Relaxed structures from a DFT study of As on Se's site in free-standing monolayer InSe

They can include metastable forms and reference structures, such as a clean host or a free molecule. Learned potentials proposed many of the starting structures, and made any amorphous part.

A slab (AsIn72Se71, charge -2, net moment 1 μB), relaxed in r2SCAN+rVV10:
144
Lattice="24.0428 0 0 -12.0214 20.8217 0 0 0 21" pbc="T T F"
Se 3.975 2.319 7.73
Se 8.002 2.312 7.689
Se 12.017 2.311 7.679
Se 16.031 2.313 7.68
Se 20.062 2.322 7.716
Se -1.994 5.754 7.727
Se 1.993 5.754 7.728
Se 6 5.778 7.69
Se 10.01 5.781 7.679
Se 14.023 5.782 7.673
Se 18.037 5.775 7.684
Se -4.005 9.245 7.683
Se -0.001 9.237 7.699
Se 4 9.244 7.69
Se 8.007 9.249 7.679
Se 16.027 9.25 7.672
Se 12.016 9.251 7.672
Se -6.014 12.722 7.674
Se -2.006 12.717 7.687
Se 2.001 12.718 7.689
Se 6.007 12.721 7.68
Se 10.014 12.723 7.674
Se 14.021 12.725 7.672
Se -8.021 16.2 7.682
Se -4.014 16.196 7.687
Se -0.003 16.192 7.686
Se 4.005 16.195 7.682
Se 8.015 16.196 7.68
Se 12.017 16.203 7.683
Se -10.038 19.687 7.725
Se -6.026 19.673 7.698
Se -2.01 19.666 7.688
Se 2.004 19.662 7.681
Se 6.027 19.674 7.705
Se 10.038 19.684 7.718
Se -0.007 2.31 7.794
In 12.018 6.936 8.948
In 16.033 6.933 8.949
In -6.01 10.405 8.949
In 10.012 10.409 8.949
In 14.023 10.409 8.945
In -8.018 13.884 8.949
In 12.018 13.889 8.949
In 3.991 0.007 9.002
In 8.003 0 8.967
In 12.021 -0.002 8.957
In 16.032 0.001 8.96
In 20.059 0.015 8.995
In 5.99 3.463 8.974
In 10.009 3.466 8.955
In 14.027 3.467 8.951
In 18.046 3.459 8.965
In -3.996 6.926 8.967
In -0.001 6.923 9.002
In 3.991 6.926 8.975
In 8.002 6.933 8.958
In -2.004 10.399 8.965
In 1.998 10.4 8.969
In 6.003 10.406 8.957
In -4.012 13.878 8.956
In -0.003 13.876 8.961
In 4.006 13.881 8.958
In 8.013 13.884 8.952
In -10.024 17.368 8.966
In -6.021 17.357 8.964
In -2.009 17.351 8.961
In 2.003 17.351 8.959
In 6.014 17.353 8.96
In 10.015 17.367 8.966
In 24.04 -0.001 9.103
In 1.995 3.466 9.106
In 22.036 3.467 9.105
In 16.026 0.002 11.747
In 10.013 3.466 11.743
In 14.023 3.467 11.738
In 8.003 6.934 11.746
In 12.018 6.937 11.736
In 16.032 6.935 11.737
In -6.011 10.408 11.736
In 6.005 10.408 11.744
In 10.014 10.409 11.736
In 14.023 10.41 11.733
In -8.017 13.881 11.736
In -4.012 13.878 11.744
In -0.004 13.877 11.75
In 4.005 13.881 11.747
In 8.011 13.881 11.739
In 12.018 13.887 11.737
In -2.008 17.35 11.749
In 6.012 17.348 11.748
In 2.002 17.35 11.748
In -0.001 20.819 11.746
In 3.994 0.004 11.792
In 8.006 -0.001 11.756
In 20.054 0.012 11.787
In 5.994 3.463 11.759
In 18.043 3.459 11.751
In -3.998 6.93 11.751
In -0.002 6.927 11.793
In 3.992 6.929 11.76
In -2.006 10.403 11.753
In 1.999 10.404 11.757
In -10.022 17.364 11.751
In -6.019 17.353 11.752
In 10.014 17.365 11.751
In -0.002 0.138 11.903
In -1.886 3.398 11.905
In 1.875 3.397 11.906
Se 8.022 2.313 13.026
Se 12.02 2.314 13.017
Se 16.015 2.315 13.02
Se 6.012 5.784 13.031
Se 10.018 5.783 13.015
Se 14.021 5.784 13.011
Se 18.024 5.783 13.018
Se -4.02 9.26 13.021
Se -0.004 9.269 13.04
Se 4.011 9.26 13.026
Se 8.014 9.254 13.016
Se 12.02 9.253 13.01
Se 16.024 9.253 13.009
Se -6.018 12.72 13.015
Se -2.01 12.724 13.022
Se 2.002 12.726 13.023
Se 6.01 12.723 13.018
Se 10.017 12.721 13.012
Se 14.022 12.721 13.009
Se -8.016 16.181 13.02
Se -4.01 16.189 13.021
Se -0.003 16.193 13.023
Se 4.003 16.192 13.025
Se 8.009 16.181 13.022
Se 12.017 16.188 13.018
Se -5.999 19.653 13.039
Se -2.002 19.663 13.022
Se 1.999 19.662 13.024
Se 6 19.658 13.02
Se 4.038 2.311 13.061
Se 19.996 2.315 13.061
Se -2.024 5.814 13.058
Se 2.018 5.812 13.062
Se -10.001 19.631 13.058
Se 9.999 19.63 13.059
As -0.006 2.309 13.328

A slab (AsIn72Se71, charge +1), relaxed in HSE06:
144
Lattice="24.2335 0 0 -12.1167 20.9868 0 0 0 21" pbc="T T F"
Se 8.087 2.328 7.837
Se 12.117 2.328 7.835
Se 16.147 2.328 7.838
Se 6.067 5.835 7.832
Se 10.1 5.829 7.833
Se 14.134 5.829 7.834
Se 18.167 5.835 7.833
Se -4.039 9.337 7.837
Se 0 9.335 7.847
Se 4.04 9.337 7.837
Se 8.079 9.33 7.833
Se 12.117 9.328 7.828
Se 16.155 9.33 7.834
Se -6.055 12.827 7.835
Se -2.018 12.826 7.845
Se 2.019 12.826 7.845
Se 6.056 12.827 7.835
Se 10.096 12.824 7.834
Se 14.138 12.824 7.834
Se -8.07 16.318 7.837
Se -4.037 16.323 7.845
Se 0 16.323 7.841
Se 4.038 16.324 7.845
Se 8.07 16.318 7.838
Se 12.117 16.313 7.833
Se -6.051 19.817 7.847
Se -2.019 19.82 7.845
Se 2.019 19.82 7.845
Se 6.052 19.817 7.847
Se 4.063 2.324 7.892
Se 20.171 2.325 7.894
Se -2.025 5.854 7.894
Se 2.025 5.854 7.892
Se -10.079 19.804 7.893
Se 10.079 19.804 7.893
Se 0 2.332 7.986
In 8.089 0 9.102
In 12.117 0.001 9.098
In 16.145 0 9.103
In 2.071 3.527 9.096
In 6.109 3.522 9.107
In 10.108 3.501 9.091
In 14.126 3.501 9.092
In 18.124 3.522 9.107
In 22.164 3.527 9.097
In 0.001 7.039 9.13
In 4.085 7.028 9.107
In 8.092 7.004 9.09
In 12.117 7 9.087
In 16.142 7.004 9.091
In 20.149 7.028 9.107
In -2.025 10.503 9.102
In 2.025 10.503 9.102
In 6.066 10.501 9.091
In 10.101 10.491 9.087
In 14.132 10.491 9.088
In 18.167 10.501 9.091
In -4.039 13.991 9.097
In 0 13.995 9.099
In 4.04 13.991 9.098
In 8.076 13.981 9.092
In 12.117 13.975 9.091
In 16.158 13.981 9.091
In 10.093 17.433 9.107
In 14.141 17.433 9.107
In -6.053 17.479 9.103
In -2.016 17.487 9.099
In 2.016 17.487 9.1
In 6.053 17.479 9.103
In 12.117 20.928 9.096
In -8.04 20.965 9.13
In 8.041 20.965 9.13
In 8.092 0 11.904
In 12.117 0.001 11.897
In 16.142 0 11.905
In 6.129 3.524 11.901
In 10.113 3.503 11.892
In 14.121 3.502 11.892
In 18.105 3.524 11.901
In 0.001 7.034 11.922
In 4.097 7.044 11.901
In 8.097 7.007 11.891
In 12.117 7.002 11.887
In 16.137 7.007 11.892
In 20.136 7.044 11.901
In -2.026 10.506 11.904
In 2.026 10.506 11.904
In 6.07 10.505 11.892
In 10.102 10.491 11.887
In 14.131 10.491 11.887
In 18.164 10.505 11.892
In -4.039 13.991 11.897
In 0 13.996 11.898
In 4.039 13.991 11.897
In 8.074 13.976 11.892
In 12.117 13.97 11.892
In 16.16 13.976 11.892
In 10.085 17.415 11.901
In 14.149 17.415 11.901
In -6.051 17.478 11.904
In -2.015 17.487 11.899
In 2.015 17.487 11.899
In 6.051 17.478 11.905
In -8.044 20.968 11.921
In 8.045 20.967 11.922
In 2.132 3.563 11.963
In 22.102 3.563 11.965
In 12.117 20.858 11.963
As 0 2.332 12.768
Se 10.104 5.832 13.146
Se 14.129 5.832 13.147
Se 8.083 9.333 13.146
Se 12.117 9.328 13.146
Se 16.151 9.333 13.147
Se 10.096 12.818 13.147
Se 14.138 12.818 13.147
Se 4.111 2.333 13.151
Se 8.107 2.33 13.163
Se 12.117 2.331 13.153
Se 16.127 2.33 13.164
Se 20.123 2.333 13.152
Se 6.082 5.843 13.165
Se 18.152 5.843 13.166
Se -2.057 5.892 13.151
Se 2.057 5.891 13.152
Se -4.051 9.354 13.164
Se 0 9.35 13.171
Se 4.052 9.354 13.163
Se -6.057 12.826 13.153
Se -2.019 12.831 13.155
Se 2.019 12.831 13.155
Se 6.058 12.826 13.153
Se -8.061 16.299 13.164
Se -4.033 16.32 13.155
Se 0 16.323 13.157
Se 4.034 16.32 13.155
Se 8.062 16.299 13.164
Se 12.117 16.297 13.166
Se -10.062 19.758 13.151
Se -6.039 19.81 13.171
Se -2.014 19.818 13.155
Se 2.014 19.818 13.155
Se 6.039 19.81 13.172
Se 10.063 19.758 13.152

A slab (AsIn72Se71, net moment 1 μB), relaxed in HSE06:
144
Lattice="24.2335 0 0 -12.1167 20.9868 0 0 0 21" pbc="T T F"
Se 8.08 2.33 7.836
Se 12.117 2.33 7.83
Se 16.154 2.33 7.836
Se 6.057 5.829 7.839
Se 10.097 5.829 7.829
Se 14.137 5.829 7.829
Se 18.177 5.829 7.839
Se -4.038 9.33 7.836
Se 4.038 9.33 7.836
Se 8.077 9.328 7.829
Se 12.117 9.328 7.824
Se 16.156 9.328 7.829
Se -6.056 12.827 7.83
Se -2.018 12.824 7.839
Se 2.019 12.824 7.839
Se 6.056 12.827 7.83
Se 10.097 12.826 7.829
Se 14.137 12.826 7.829
Se -8.075 16.323 7.836
Se -4.039 16.325 7.839
Se 0 16.323 7.836
Se 4.04 16.325 7.839
Se 8.076 16.323 7.836
Se 12.117 16.326 7.839
Se -2.021 19.821 7.839
Se 2.021 19.821 7.839
Se 4.043 2.329 7.86
Se 20.191 2.329 7.86
Se -2.018 5.835 7.86
Se 2.018 5.835 7.86
Se 0 9.322 7.852
Se -10.093 19.82 7.862
Se -6.063 19.824 7.852
Se 6.063 19.824 7.852
Se 10.094 19.82 7.861
Se 0 2.332 7.962
In 4.04 -0.001 9.12
In 8.079 0.002 9.096
In 12.117 0.001 9.089
In 16.154 0.002 9.096
In 20.193 0 9.12
In 2.054 3.519 9.142
In 6.069 3.5 9.098
In 10.1 3.498 9.084
In 14.133 3.499 9.084
In 18.165 3.5 9.098
In 22.18 3.518 9.143
In -4.046 7.004 9.099
In 0 6.998 9.12
In 4.046 7.004 9.098
In 8.08 6.997 9.084
In 12.117 6.997 9.08
In 16.154 6.997 9.085
In -6.06 10.496 9.084
In -2.021 10.494 9.096
In 2.021 10.494 9.096
In 6.06 10.496 9.084
In 10.098 10.493 9.08
In 14.135 10.493 9.08
In -8.077 13.989 9.084
In -4.039 13.991 9.089
In 0 13.992 9.092
In 4.039 13.991 9.089
In 8.077 13.989 9.084
In 12.117 13.989 9.084
In -10.094 17.48 9.098
In -6.059 17.488 9.096
In -2.019 17.489 9.092
In 2.019 17.489 9.092
In 6.059 17.487 9.097
In 10.094 17.48 9.099
In 12.116 20.949 9.146
In 4.043 -0.001 11.92
In 8.084 0.001 11.896
In 12.117 0.001 11.889
In 16.15 0 11.896
In 20.191 -0.001 11.92
In 6.09 3.503 11.896
In 10.107 3.5 11.883
In 14.127 3.5 11.883
In 18.144 3.503 11.896
In 0 6.999 11.92
In 4.059 7.02 11.896
In 8.085 7 11.883
In 12.117 6.999 11.879
In 16.148 7 11.884
In 20.175 7.02 11.896
In -6.065 10.501 11.883
In -2.022 10.499 11.895
In 2.023 10.499 11.896
In 6.065 10.501 11.883
In 10.1 10.492 11.879
In 14.134 10.492 11.879
In -8.074 13.982 11.883
In -4.039 13.991 11.889
In 0 13.994 11.89
In 4.039 13.991 11.889
In 8.075 13.983 11.883
In 12.117 13.983 11.883
In -6.056 17.484 11.895
In -2.017 17.488 11.89
In 2.017 17.488 11.891
In 6.056 17.484 11.896
In 10.086 17.46 11.896
In 14.147 17.459 11.896
In 2.084 3.535 11.962
In 22.15 3.535 11.963
In 12.118 20.913 11.967
As 0 2.333 12.968
Se 8.102 2.332 13.15
Se 12.117 2.332 13.143
Se 16.132 2.332 13.15
Se 6.072 5.838 13.146
Se 10.103 5.832 13.136
Se 14.131 5.832 13.136
Se 18.162 5.838 13.146
Se -4.051 9.349 13.15
Se 4.051 9.349 13.15
Se 8.082 9.331 13.136
Se 12.117 9.328 13.135
Se 16.151 9.331 13.136
Se -6.058 12.826 13.143
Se -2.019 12.831 13.145
Se 2.02 12.831 13.145
Se 6.058 12.826 13.143
Se 10.096 12.82 13.136
Se 14.137 12.82 13.136
Se -8.065 16.303 13.15
Se -4.034 16.321 13.145
Se 0 16.323 13.147
Se 4.034 16.321 13.145
Se 8.066 16.302 13.15
Se 12.117 16.307 13.146
Se -2.014 19.818 13.145
Se 2.015 19.818 13.145
Se 4.099 2.332 13.176
Se 20.134 2.331 13.176
Se -2.049 5.883 13.176
Se 2.049 5.882 13.176
Se 0 9.342 13.153
Se -10.065 19.768 13.176
Se -6.045 19.814 13.153
Se 6.046 19.814 13.153
Se 10.066 19.769 13.176

A slab (AsIn72Se71, charge -1), relaxed in HSE06:
144
Lattice="24.2335 0 0 -12.1167 20.9868 0 0 0 21" pbc="T T F"
Se 4.011 2.337 7.732
Se 8.07 2.331 7.682
Se 12.117 2.331 7.673
Se 16.164 2.331 7.682
Se 20.223 2.337 7.732
Se -2.01 5.802 7.732
Se 2.01 5.803 7.732
Se 6.048 5.824 7.689
Se 10.094 5.829 7.672
Se 14.14 5.829 7.673
Se 18.186 5.824 7.689
Se -4.034 9.321 7.682
Se 0 9.312 7.7
Se 4.034 9.321 7.682
Se 8.075 9.325 7.672
Se 12.117 9.328 7.668
Se 16.159 9.325 7.672
Se -6.057 12.826 7.673
Se -2.018 12.821 7.68
Se 2.019 12.821 7.68
Se 6.058 12.826 7.673
Se 10.098 12.829 7.672
Se 14.136 12.829 7.672
Se -8.081 16.331 7.682
Se -4.042 16.326 7.68
Se 0 16.323 7.678
Se 4.043 16.326 7.68
Se 8.081 16.331 7.683
Se 12.117 16.336 7.689
Se -10.116 19.843 7.732
Se -6.072 19.829 7.699
Se -2.023 19.822 7.68
Se 2.024 19.822 7.68
Se 6.072 19.829 7.7
Se 10.116 19.843 7.732
Se 0 2.332 7.801
In 8.07 0.002 8.939
In 12.117 0 8.928
In 16.164 0.002 8.939
In 10.092 3.494 8.925
In 14.142 3.494 8.926
In 8.068 6.99 8.927
In 12.117 6.993 8.92
In 16.166 6.99 8.928
In -6.052 10.49 8.926
In -2.017 10.485 8.94
In 2.017 10.485 8.94
In 6.052 10.49 8.926
In 10.095 10.495 8.92
In 14.139 10.495 8.92
In -8.077 13.998 8.926
In -4.038 13.991 8.928
In 0 13.989 8.931
In 4.039 13.992 8.928
In 8.078 13.998 8.926
In 12.117 14.003 8.928
In -6.064 17.495 8.94
In -2.022 17.49 8.93
In 2.022 17.49 8.931
In 6.065 17.496 8.94
In 4.024 0.009 8.983
In 20.21 0.009 8.984
In 6.042 3.489 8.951
In 18.192 3.489 8.951
In -4.023 6.985 8.951
In 0 6.978 8.983
In 4.023 6.985 8.951
In -10.098 17.508 8.951
In 10.098 17.509 8.952
In 0 0.006 9.092
In -2.014 3.495 9.093
In 2.015 3.495 9.092
In 8.076 0.002 11.738
In 12.117 0 11.727
In 16.157 0.002 11.738
In 6.046 3.489 11.748
In 10.096 3.496 11.723
In 14.138 3.496 11.724
In 18.188 3.489 11.748
In -4.025 6.99 11.748
In 4.025 6.99 11.748
In 8.072 6.992 11.725
In 12.117 6.995 11.718
In 16.162 6.992 11.726
In -6.056 10.494 11.724
In -2.02 10.491 11.739
In 2.021 10.491 11.739
In 6.056 10.494 11.723
In 10.097 10.494 11.718
In 14.137 10.494 11.718
In -8.076 13.993 11.724
In -4.039 13.991 11.727
In 0 13.991 11.729
In 4.039 13.991 11.727
In 8.077 13.993 11.724
In 12.117 13.998 11.725
In -10.095 17.504 11.748
In -6.061 17.49 11.738
In -2.02 17.489 11.729
In 2.02 17.49 11.729
In 6.061 17.49 11.739
In 10.096 17.504 11.749
In 4.027 0.007 11.785
In 20.206 0.007 11.785
In 0 6.982 11.785
In 0 0.15 11.907
In -1.889 3.423 11.908
In 1.89 3.422 11.907
Se 4.078 2.33 13.032
Se 8.094 2.333 12.989
Se 12.117 2.333 12.977
Se 16.14 2.333 12.989
Se 20.156 2.33 13.033
Se 6.066 5.834 12.988
Se 10.101 5.831 12.973
Se 14.133 5.831 12.974
Se 18.168 5.834 12.989
Se -2.036 5.865 13.033
Se 2.037 5.864 13.032
Se -4.048 9.341 12.989
Se 0 9.349 12.998
Se 4.048 9.341 12.989
Se 8.081 9.33 12.973
Se 12.117 9.328 12.97
Se 16.153 9.33 12.974
Se -6.059 12.825 12.977
Se -2.02 12.832 12.983
Se 2.021 12.832 12.983
Se 6.059 12.825 12.977
Se 10.097 12.822 12.974
Se 14.137 12.822 12.974
Se -8.07 16.309 12.989
Se -4.034 16.319 12.983
Se 0 16.323 12.981
Se 4.034 16.319 12.983
Se 8.071 16.309 12.989
Se 12.117 16.314 12.988
Se -10.075 19.789 13.032
Se -6.04 19.811 12.998
Se -2.013 19.819 12.983
Se 2.014 19.819 12.983
Se 6.04 19.811 12.999
Se 10.076 19.789 13.032
As 0.001 2.332 13.332

A slab (AsIn72Se71, charge +1), relaxed in rev-vdW-DF2:
144
Lattice="24.2958 0 0 -12.1479 21.0408 0 0 0 21" pbc="T T F"
Se 8.107 2.333 7.796
Se 12.148 2.334 7.796
Se 16.187 2.333 7.797
Se 6.082 5.85 7.791
Se 10.125 5.844 7.793
Se 14.17 5.844 7.793
Se 18.214 5.849 7.793
Se -4.05 9.362 7.797
Se 0 9.36 7.807
Se 4.049 9.362 7.796
Se 8.099 9.354 7.793
Se 12.148 9.351 7.786
Se 16.196 9.354 7.793
Se -6.071 12.86 7.796
Se -2.024 12.859 7.804
Se 2.023 12.859 7.805
Se 6.07 12.86 7.796
Se 10.121 12.857 7.793
Se 14.174 12.857 7.793
Se -8.09 16.36 7.796
Se -4.049 16.366 7.805
Se 0 16.365 7.8
Se 4.048 16.366 7.805
Se 8.089 16.36 7.796
Se 12.147 16.356 7.792
Se -6.068 19.868 7.807
Se -2.025 19.871 7.805
Se 2.024 19.871 7.805
Se 6.066 19.868 7.808
Se 4.072 2.331 7.866
Se 20.221 2.33 7.859
Se -2.031 5.87 7.859
Se 2.029 5.87 7.865
Se -10.106 19.855 7.863
Se 10.104 19.855 7.863
Se -0.002 2.338 8.008
In 8.109 0.001 9.099
In 12.148 0.001 9.093
In 16.186 0 9.1
In 2.088 3.545 9.127
In 6.128 3.532 9.104
In 10.132 3.51 9.086
In 14.162 3.511 9.087
In 18.169 3.53 9.104
In 22.201 3.547 9.126
In 4.098 7.048 9.104
In 8.112 7.022 9.085
In 12.148 7.019 9.083
In 16.184 7.021 9.086
In 20.2 7.047 9.104
In -0.003 7.06 9.132
In -2.031 10.53 9.099
In 2.03 10.529 9.099
In 6.081 10.527 9.086
In 10.127 10.518 9.082
In 14.168 10.518 9.082
In 18.214 10.527 9.086
In -4.05 14.027 9.092
In -0.001 14.032 9.095
In 4.049 14.027 9.093
In 8.096 14.017 9.086
In 12.148 14.012 9.085
In 16.199 14.017 9.086
In -6.069 17.525 9.099
In -2.021 17.532 9.095
In 2.02 17.532 9.095
In 6.068 17.525 9.1
In 10.117 17.475 9.104
In 14.177 17.475 9.104
In -8.06 21.017 9.132
In 8.058 21.02 9.132
In 12.146 20.965 9.128
In 8.112 0 11.908
In 12.148 0 11.9
In 16.183 0 11.908
In 6.147 3.535 11.904
In 10.138 3.511 11.894
In 14.158 3.512 11.895
In 18.152 3.533 11.904
In 8.117 7.024 11.894
In 12.148 7.02 11.889
In 16.179 7.024 11.895
In -0.003 7.054 11.933
In 4.109 7.063 11.904
In 20.189 7.061 11.904
In -2.032 10.533 11.907
In 2.031 10.532 11.907
In 6.085 10.532 11.894
In 10.129 10.517 11.889
In 14.167 10.517 11.889
In 18.21 10.531 11.894
In -4.05 14.027 11.9
In 0 14.033 11.901
In 4.049 14.027 11.9
In 8.095 14.012 11.894
In 12.148 14.006 11.894
In 16.201 14.012 11.894
In -6.067 17.522 11.907
In -2.02 17.531 11.901
In 2.02 17.532 11.902
In 6.067 17.523 11.908
In 10.111 17.459 11.904
In 14.185 17.458 11.904
In -8.063 21.019 11.933
In 8.063 21.022 11.933
In 2.114 3.559 11.996
In 22.179 3.559 11.991
In 12.148 20.937 11.996
As -0.002 2.339 12.894
Se 4.131 2.338 13.191
Se 8.13 2.336 13.204
Se 12.148 2.337 13.191
Se 16.166 2.336 13.203
Se 20.166 2.338 13.195
Se 10.131 5.847 13.184
Se 14.165 5.847 13.185
Se -2.065 5.914 13.195
Se 2.065 5.916 13.191
Se 6.098 5.859 13.206
Se 18.199 5.858 13.205
Se -4.063 9.379 13.203
Se 0 9.38 13.213
Se 4.063 9.38 13.203
Se 8.104 9.357 13.184
Se 12.148 9.352 13.185
Se 16.192 9.357 13.184
Se -6.073 12.859 13.19
Se -2.025 12.865 13.193
Se 2.024 12.865 13.193
Se 6.073 12.859 13.19
Se 10.121 12.851 13.184
Se 14.174 12.851 13.184
Se -8.081 16.339 13.203
Se 8.081 16.339 13.203
Se 12.148 16.337 13.205
Se -4.044 16.362 13.193
Se 0 16.365 13.197
Se 4.043 16.362 13.194
Se -10.083 19.801 13.193
Se 10.082 19.802 13.193
Se -6.05 19.858 13.214
Se -2.019 19.869 13.193
Se 2.018 19.868 13.194
Se 6.05 19.858 13.214

A slab (AsIn128Se127, charge +1), relaxed in r2SCAN+rVV10:
256
Lattice="32.0571 0 0 -16.0285 27.7622 0 0 0 21" pbc="T T F"
Se 8.028 2.309 7.825
Se 12.028 2.311 7.818
Se 16.028 2.311 7.814
Se 20.028 2.311 7.818
Se 24.028 2.309 7.825
Se 6.021 5.79 7.823
Se 10.024 5.784 7.821
Se 14.027 5.784 7.813
Se 18.03 5.784 7.813
Se 22.033 5.784 7.821
Se 26.035 5.79 7.823
Se -4.011 9.269 7.826
Se 0 9.266 7.837
Se 4.01 9.269 7.826
Se 8.017 9.26 7.821
Se 12.023 9.255 7.813
Se 16.028 9.255 7.811
Se 20.033 9.255 7.813
Se 24.039 9.259 7.821
Se -6.012 12.732 7.818
Se -2.004 12.728 7.829
Se 2.004 12.727 7.83
Se 6.012 12.732 7.819
Se 10.018 12.727 7.814
Se 14.025 12.724 7.811
Se 18.031 12.724 7.811
Se 22.038 12.726 7.813
Se -8.012 16.196 7.814
Se -4.006 16.197 7.82
Se 0 16.196 7.821
Se 4.006 16.197 7.82
Se 8.012 16.196 7.815
Se 12.02 16.193 7.814
Se 16.028 16.192 7.813
Se 20.037 16.193 7.813
Se -10.012 19.66 7.817
Se -6.008 19.665 7.819
Se -2.003 19.665 7.819
Se 2.003 19.665 7.82
Se 6.008 19.665 7.82
Se 10.012 19.66 7.819
Se 14.022 19.659 7.821
Se 18.035 19.66 7.82
Se -12.011 23.125 7.825
Se -8.012 23.133 7.828
Se -4.006 23.134 7.82
Se 0 23.134 7.819
Se 4.006 23.134 7.821
Se 8.012 23.134 7.829
Se 12.01 23.125 7.825
Se 16.028 23.123 7.822
Se -10.008 26.6 7.835
Se -6.008 26.604 7.828
Se -2.002 26.603 7.819
Se 2.002 26.603 7.819
Se 6.008 26.604 7.829
Se 10.008 26.6 7.836
Se 4.034 2.306 7.896
Se 28.022 2.306 7.894
Se -2.011 5.812 7.894
Se 2.01 5.812 7.897
Se -14.005 26.586 7.894
Se 14.004 26.585 7.894
Se -0.001 2.313 8.03
In 8.032 -0.001 9.11
In 12.031 0 9.098
In 16.028 0 9.095
In 20.026 0 9.099
In 24.025 -0.001 9.111
In 2.068 3.508 9.135
In 6.072 3.497 9.119
In 10.039 3.473 9.097
In 14.032 3.473 9.092
In 18.025 3.473 9.093
In 22.017 3.473 9.098
In 25.985 3.496 9.12
In 29.987 3.508 9.133
In 12.032 6.946 9.092
In 16.028 6.944 9.09
In 20.025 6.946 9.092
In -0.001 6.992 9.147
In 4.06 6.981 9.12
In 8.035 6.953 9.099
In 24.022 6.953 9.099
In 27.997 6.981 9.12
In -2.012 10.427 9.112
In 2.011 10.427 9.112
In 6.024 10.428 9.099
In 10.028 10.418 9.092
In 14.028 10.413 9.089
In 18.029 10.413 9.089
In 22.029 10.418 9.092
In 26.033 10.428 9.098
In -8.02 13.886 9.093
In -4.012 13.89 9.099
In 0 13.891 9.103
In 4.012 13.89 9.1
In 8.02 13.886 9.093
In 12.024 13.88 9.09
In 16.028 13.878 9.089
In 20.032 13.88 9.089
In 10.016 17.344 9.093
In 14.024 17.339 9.093
In 18.033 17.339 9.092
In 22.04 17.344 9.092
In -6.011 17.351 9.095
In -2.003 17.355 9.097
In 2.003 17.355 9.098
In 6.01 17.351 9.096
In -8.009 20.813 9.098
In -4.004 20.82 9.097
In 0 20.822 9.097
In 4.004 20.82 9.098
In 8.009 20.814 9.099
In 12.013 20.802 9.098
In 16.028 20.798 9.098
In 20.044 20.801 9.097
In 14.016 24.226 9.119
In 18.04 24.226 9.119
In -10.008 24.277 9.11
In -6.002 24.287 9.102
In -2.001 24.29 9.097
In 2.001 24.29 9.097
In 6.002 24.287 9.103
In 10.008 24.277 9.111
In -11.977 27.736 9.146
In 11.977 27.737 9.146
In 16.028 27.686 9.134
In 8.036 -0.002 11.897
In 12.034 -0.001 11.883
In 16.028 0 11.88
In 20.023 -0.001 11.884
In 24.02 -0.002 11.898
In 6.093 3.499 11.898
In 10.05 3.474 11.884
In 14.035 3.474 11.877
In 18.022 3.474 11.878
In 22.007 3.474 11.885
In 25.965 3.498 11.898
In 12.036 6.948 11.877
In 16.028 6.945 11.875
In 20.021 6.948 11.877
In -0.001 6.987 11.925
In 4.073 6.998 11.899
In 8.042 6.957 11.886
In 24.015 6.957 11.886
In 27.985 6.997 11.899
In -2.013 10.431 11.899
In 2.013 10.431 11.899
In 6.03 10.437 11.885
In 10.031 10.42 11.877
In 14.029 10.413 11.875
In 18.028 10.413 11.874
In 22.026 10.42 11.877
In 26.027 10.436 11.885
In -4.013 13.892 11.885
In 0 13.894 11.888
In 4.013 13.892 11.885
In 8.022 13.888 11.879
In 12.025 13.879 11.876
In 16.028 13.877 11.874
In 20.031 13.879 11.875
In 24.034 13.888 11.878
In 10.016 17.341 11.878
In 14.024 17.336 11.878
In 18.033 17.336 11.877
In 22.041 17.341 11.877
In -6.011 17.351 11.88
In -2.003 17.356 11.883
In 2.003 17.356 11.883
In 6.011 17.352 11.882
In -8.008 20.811 11.883
In -4.003 20.82 11.882
In 0 20.822 11.882
In 4.003 20.82 11.883
In 8.007 20.811 11.884
In 12.009 20.793 11.885
In 16.028 20.79 11.886
In 20.048 20.792 11.884
In 14.008 24.207 11.898
In 18.048 24.207 11.897
In -10.005 24.274 11.897
In -6 24.286 11.886
In -2 24.29 11.882
In 2 24.29 11.883
In 6 24.286 11.887
In 10.005 24.274 11.898
In -11.981 27.738 11.924
In 11.981 27.739 11.924
In 2.106 3.53 11.978
In 29.949 3.53 11.975
In 16.028 27.643 11.977
As -0.001 2.314 12.824
Se 4.091 2.313 13.166
Se 8.056 2.311 13.178
Se 12.039 2.312 13.161
Se 16.028 2.312 13.158
Se 20.018 2.312 13.161
Se 24.001 2.311 13.178
Se 27.967 2.314 13.168
Se 6.04 5.801 13.182
Se 10.034 5.787 13.158
Se 14.03 5.785 13.155
Se 18.027 5.785 13.155
Se 22.023 5.788 13.158
Se 26.017 5.801 13.182
Se -2.046 5.855 13.168
Se 2.045 5.856 13.167
Se -4.026 9.292 13.179
Se 0 9.288 13.189
Se 4.026 9.292 13.179
Se 8.026 9.266 13.158
Se 12.027 9.258 13.155
Se 16.028 9.256 13.153
Se 20.029 9.258 13.155
Se 24.031 9.266 13.158
Se -6.019 12.741 13.162
Se -2.006 12.74 13.165
Se 2.006 12.74 13.165
Se 6.018 12.741 13.162
Se 10.022 12.728 13.156
Se 14.026 12.724 13.153
Se 18.031 12.724 13.153
Se 22.035 12.728 13.155
Se -8.013 16.195 13.158
Se -4.007 16.201 13.16
Se 0 16.202 13.163
Se 4.007 16.201 13.161
Se 8.013 16.195 13.159
Se 12.02 16.189 13.155
Se 16.029 16.188 13.155
Se 20.037 16.189 13.155
Se 14.02 19.649 13.158
Se 18.037 19.649 13.158
Se -10.008 19.65 13.161
Se -6.006 19.662 13.16
Se -2.002 19.666 13.16
Se 2.002 19.666 13.161
Se 6.005 19.662 13.161
Se 10.008 19.65 13.161
Se -11.998 23.101 13.178
Se -8.002 23.125 13.164
Se -4.001 23.132 13.161
Se 0 23.133 13.16
Se 4.001 23.132 13.162
Se 8.002 23.125 13.165
Se 11.998 23.101 13.179
Se 16.028 23.101 13.181
Se -13.983 26.533 13.167
Se 13.983 26.533 13.167
Se -9.988 26.588 13.187
Se -5.996 26.6 13.164
Se -1.999 26.602 13.16
Se 1.998 26.602 13.16
Se 5.996 26.6 13.165
Se 9.988 26.589 13.188
